Relaxed surfaces of HfTaSi2 (P21/m)

Miller indices refer to the conventional cell with roughly a = 6.6 Å, b = 3.8 Å, c = 5.1 Å, beta = 90.2°. A slab's termination, or an adsorbate's site, needn't be the most stable one. Unless it was free, the lattice is the bulk crystal's, which may come from another functional.

A (210) slab (6 Hf, 12 Si and 6 Ta atoms), relaxed in RPBE:
24
Lattice="5.1458 0 0 -0.1405 10.1728 0 0 0 20.897" pbc="T T F"
Si 4.191 1.553 7.393
Si 3.127 6.757 7.414
Hf 4.334 4.186 7.75
Si 1.719 4.857 8.046
Ta 2.924 9.344 7.99
Si 0.416 9.975 8.042
Hf 0.487 7.295 8.21
Ta 1.74 2.186 8.319
Si 3.085 3.914 10.009
Si 4.264 8.971 10.055
Hf 4.385 1.478 10.224
Ta 3.014 6.58 10.275
Ta 1.711 9.568 10.622
Hf 0.48 4.497 10.673
Si 0.46 7.177 10.842
Si 1.78 2.061 10.888
Ta 3.125 3.789 12.578
Hf 4.237 8.853 12.687
Si 3.146 1.118 12.851
Si 4.309 6.173 12.855
Ta 1.801 6.804 12.907
Hf 0.531 1.789 13.147
Si 0.674 4.422 13.504
Si 1.598 9.391 13.483

A (210) slab with N added as an adsorbate (6 Hf, 1 N, 12 Si and 6 Ta atoms), relaxed in RPBE with the first 12 atoms held:
25
Lattice="5.1458 0 0 -0.1405 10.1728 0 0 0 20.897" pbc="T T F"
Si 4.191 1.553 6.143
Si 3.127 6.757 6.164
Hf 4.334 4.186 6.5
Ta 2.924 9.344 6.74
Si 1.719 4.857 6.796
Si 0.416 9.975 6.792
Hf 0.487 7.295 6.96
Ta 1.74 2.186 7.069
Si 3.085 3.914 8.759
Si 4.264 8.971 8.805
Hf 4.385 1.478 8.974
Ta 3.014 6.58 9.025
Hf 0.485 4.516 9.41
Ta 1.711 9.593 9.383
Si 1.773 2.077 9.643
Si 0.485 7.188 9.584
Ta 3.201 3.742 11.43
Hf 4.252 8.833 11.44
Si 3.087 1 11.478
Si 4.33 6.179 11.507
Ta 1.816 6.805 11.672
Hf 0.486 1.769 11.942
Si 1.601 9.338 12.289
Si 0.851 4.503 12.355
N 4.685 3.399 12.846

A (210) slab with N added as an adsorbate (6 Hf, 1 N, 12 Si and 6 Ta atoms), relaxed in RPBE with the first 12 atoms held:
25
Lattice="5.1458 0 0 -0.1405 10.1728 0 0 0 20.897" pbc="T T F"
Si 4.191 1.553 6.143
Si 3.127 6.757 6.164
Hf 4.334 4.186 6.5
Ta 2.924 9.344 6.74
Si 1.719 4.857 6.796
Si 0.416 9.975 6.792
Hf 0.487 7.295 6.96
Ta 1.74 2.186 7.069
Si 3.085 3.914 8.759
Si 4.264 8.971 8.805
Hf 4.385 1.478 8.974
Ta 3.014 6.58 9.025
Hf 0.474 4.504 9.425
Ta 1.718 9.567 9.353
Si 1.754 2.082 9.647
Si 0.475 7.185 9.591
Ta 3.119 3.85 11.318
Si 3.109 1.157 11.433
Hf 4.351 8.952 11.529
Si 4.342 6.222 11.606
Ta 1.845 6.784 11.646
Hf 0.492 1.783 11.995
Si 0.687 4.455 12.258
Si 1.772 9.296 12.356
N 0.343 10.118 12.953
